Relaxed structures: Fm-3m PtIn2(110) on Pbam Bi2Al4O9(010)

3 cells of PtIn2(110) on 2 of Bi2Al4O9(010), with [1-1-2] along [100]; the film is strained by +2.6% and −1.6% in the plane and −0.4% along its normal. The learned potential PET-MAD placed the film on the substrate, for up to three pairs of terminations. DFT then relaxed up to 6 Å on each side of the interface, with the rest of the substrate held and the rest of the film rigid, and the same atoms of each slab alone.

The interface (40 Al, 20 Bi, 36 In, 90 O and 18 Pt atoms), relaxed in r2SCAN+rVV10:
204
Lattice="0 7.6954 0 -11.3532 0 0 0 0 48" pbc="T T F"
Bi -5.781 1.95 6.564
Bi -0.104 1.95 6.564
O -9.682 2.85 6.81
O -4.005 2.85 6.81
O -6.915 3.17 7.737
O -1.239 3.17 7.737
Al -8.535 2.617 8.095
Al -2.858 2.617 8.095
O -11.284 0.734 8.32
O -5.607 0.734 8.32
O -8.466 0.828 8.383
O -2.789 0.828 8.383
Al -9.864 7.62 9.249
Al -4.187 7.62 9.249
Al -7.089 7.638 9.257
Al -1.412 7.638 9.257
O -9.002 3.442 9.566
O -3.326 3.442 9.566
O -8.489 6.432 9.627
O -2.812 6.432 9.627
O -11.327 6.534 9.71
O -5.65 6.534 9.71
Bi -11.226 2.687 10.452
Bi -5.549 2.687 10.452
Al -8.586 4.877 10.467
Al -2.91 4.877 10.467
O -9.907 0.922 10.804
O -7.085 0.934 10.795
O -4.23 0.922 10.804
O -1.408 0.934 10.795
O -7.122 4.781 11.493
O -1.446 4.781 11.493
O -9.967 4.856 11.584
O -4.29 4.856 11.584
Al -8.485 1.151 11.879
Al -2.809 1.151 11.879
Bi -5.738 6.415 11.852
Bi -0.061 6.415 11.852
O -8.523 2.782 12.505
O -2.846 2.782 12.505
O -5.677 2.746 12.639
O 0 2.746 12.639
O -8.515 0 13.194
O -2.838 0 13.194
Al -9.876 3.848 13.194
Al -7.154 3.848 13.194
Al -4.199 3.848 13.194
Al -1.477 3.848 13.194
O -5.677 4.949 13.748
O 0 4.949 13.748
O -8.515 4.905 13.9
O -2.838 4.905 13.9
Bi -5.677 1.285 14.531
Bi 0 1.285 14.531
Al -8.515 6.551 14.507
Al -2.838 6.551 14.507
O -9.932 2.874 14.864
O -7.098 2.874 14.864
O -4.256 2.874 14.864
O -1.421 2.874 14.864
O -9.932 6.722 15.575
O -7.098 6.722 15.575
O -4.256 6.722 15.575
O -1.421 6.722 15.575
Al -8.515 2.703 15.931
Al -2.838 2.703 15.931
Bi -5.677 5.132 15.907
Bi 0 5.132 15.907
O -8.515 1.058 16.539
O -2.838 1.058 16.539
O -5.677 1.102 16.69
O 0 1.102 16.69
Al -9.876 0 17.245
Al -7.154 0 17.245
Al -4.199 0 17.245
Al -1.477 0 17.245
O -8.515 3.848 17.245
O -2.838 3.848 17.245
O -5.677 6.594 17.799
O 0 6.594 17.799
O -8.515 6.638 17.95
O -2.838 6.638 17.95
Bi -5.677 2.563 18.582
Bi 0 2.563 18.582
Al -8.515 4.992 18.558
Al -2.838 4.992 18.558
O -9.932 0.974 18.914
O -7.098 0.974 18.914
O -4.256 0.974 18.914
O -1.421 0.974 18.914
O -9.932 4.821 19.625
O -7.098 4.821 19.625
O -4.256 4.821 19.625
O -1.421 4.821 19.625
Al -8.515 1.145 19.982
Al -2.838 1.145 19.982
Bi -5.677 6.411 19.958
Bi 0 6.411 19.958
O -8.515 2.79 20.59
O -2.838 2.79 20.59
O -5.677 2.746 20.741
O 0 2.746 20.741
O -8.515 0 21.295
O -2.838 0 21.295
Al -9.876 3.848 21.295
Al -7.154 3.848 21.295
Al -4.199 3.848 21.295
Al -1.477 3.848 21.295
O -11.337 4.943 21.882
O -5.658 4.942 21.888
O -8.512 4.905 21.992
O -2.845 4.906 21.991
Bi -0.051 1.289 22.645
Al -8.478 6.54 22.6
Al -2.811 6.543 22.601
Bi -5.742 1.299 22.67
O -9.95 2.827 22.908
O -4.281 2.834 22.927
O -7.122 2.931 23.029
O -1.447 2.898 22.996
O -7.078 6.744 23.697
O -9.892 6.772 23.663
O -4.22 6.768 23.689
O -1.41 6.771 23.673
Al -2.894 2.801 24.039
Bi -5.549 5.02 24.049
Al -8.598 2.821 24.05
Bi -11.246 5.045 24.071
O -11.32 1.182 24.804
O -5.639 1.15 24.824
O -8.476 1.248 24.865
O -2.805 1.24 24.883
O -9.076 4.216 25.007
O -3.282 4.217 24.982
Al -7.079 0.04 25.235
Al -1.395 0.037 25.216
Al -9.854 0.065 25.214
Al -4.168 0.051 25.252
O -11.25 6.819 25.985
O -2.771 6.832 26.125
O -8.45 6.852 26.107
O -5.578 6.853 26.108
Al -2.792 5.043 26.436
Al -8.533 5.075 26.429
O -6.926 4.447 26.723
O -1.176 4.561 26.858
O -3.951 4.701 27.752
O -9.568 4.967 27.868
Bi -5.789 5.71 27.892
Bi -0.125 5.915 27.986
In -0.029 1.9 29.982
In -5.828 1.961 29.962
In -9.478 4.403 30.049
In -3.604 4.487 30.016
In -2.156 7.235 30.14
Pt -8.618 1.911 30.195
Pt -4.855 7.083 30.184
Pt -0.917 4.492 30.256
In -7.633 7.192 30.276
Pt -4.798 3.233 32.162
Pt -1.028 0.665 32.308
In -7.579 3.198 32.321
Pt -8.602 5.757 32.282
In -5.787 5.756 32.347
In -9.626 0.679 32.381
In -3.876 0.693 32.388
In -2.012 3.183 32.371
In -0.019 5.834 32.359
In -5.79 1.963 34.53
In -3.845 4.491 34.509
Pt -1.041 4.521 34.542
In -7.616 7.064 34.534
In -2.038 7.079 34.548
Pt -8.594 1.964 34.552
In -0.048 1.952 34.57
In -9.597 4.526 34.552
Pt -4.828 7.063 34.569
In -9.586 0.68 36.777
In -3.851 0.662 36.776
Pt -1.041 0.672 36.777
In -7.635 3.228 36.776
Pt -4.825 3.237 36.777
In -2.017 3.246 36.777
Pt -8.609 5.802 36.777
In -5.802 5.811 36.777
In -0.066 5.793 36.776
Pt -8.611 1.956 39.043
In -5.811 1.954 38.997
In -0.056 1.958 38.997
In -9.595 4.52 38.997
In -3.84 4.523 38.997
Pt -1.042 4.521 39.043
In -7.625 7.088 38.997
Pt -4.826 7.086 39.043
In -2.026 7.085 38.997
Pt -1.038 0.673 41.156
Pt -4.822 3.238 41.156
Pt -8.606 5.803 41.156
In -9.63 0.646 41.266
In -3.802 0.7 41.264
In -2.061 3.211 41.266
In -7.587 3.265 41.264
In -5.846 5.776 41.266
In -0.018 5.831 41.264

The strained slab of Fm-3m PtIn2(110) alone (36 In and 18 Pt atoms), relaxed in r2SCAN+rVV10:
54
Lattice="0 7.6954 0 -11.3532 0 0 0 0 25.6" pbc="T T F"
In -5.788 1.928 7.199
In -11.333 1.975 7.199
In -9.572 4.494 7.199
In -3.764 4.54 7.199
In -7.548 7.105 7.199
In -2.003 7.059 7.199
Pt -8.56 1.952 7.335
Pt -0.991 4.517 7.335
Pt -4.776 7.082 7.335
Pt -0.992 0.669 9.412
Pt -4.777 3.234 9.412
Pt -8.561 5.799 9.412
In -9.55 0.666 9.473
In -3.787 0.672 9.473
In -7.571 3.237 9.473
In -1.981 3.231 9.473
In -5.766 5.796 9.473
In -0.002 5.803 9.473
In -11.352 1.945 11.677
Pt -8.561 1.951 11.697
In -5.77 1.958 11.677
In -9.554 4.523 11.677
In -3.783 4.51 11.677
Pt -0.993 4.516 11.697
In -7.568 7.075 11.677
Pt -4.777 7.082 11.697
In -1.986 7.088 11.677
In -9.537 0.677 13.915
In -3.801 0.659 13.914
Pt -0.991 0.668 13.915
In -7.586 3.224 13.914
Pt -4.776 3.233 13.915
In -1.968 3.242 13.915
Pt -8.56 5.799 13.915
In -5.753 5.807 13.915
In -0.017 5.789 13.914
In -5.762 1.951 16.135
In -0.007 1.954 16.135
In -9.546 4.516 16.135
In -3.791 4.52 16.135
In -7.575 7.085 16.135
In -1.977 7.081 16.135
Pt -8.561 1.953 16.18
Pt -0.993 4.518 16.18
Pt -4.777 7.083 16.18
Pt -0.988 0.67 18.293
Pt -4.773 3.235 18.293
Pt -8.557 5.8 18.293
In -9.581 0.642 18.403
In -3.753 0.697 18.401
In -2.012 3.207 18.403
In -7.538 3.262 18.401
In -11.322 5.827 18.401
In -5.797 5.773 18.403
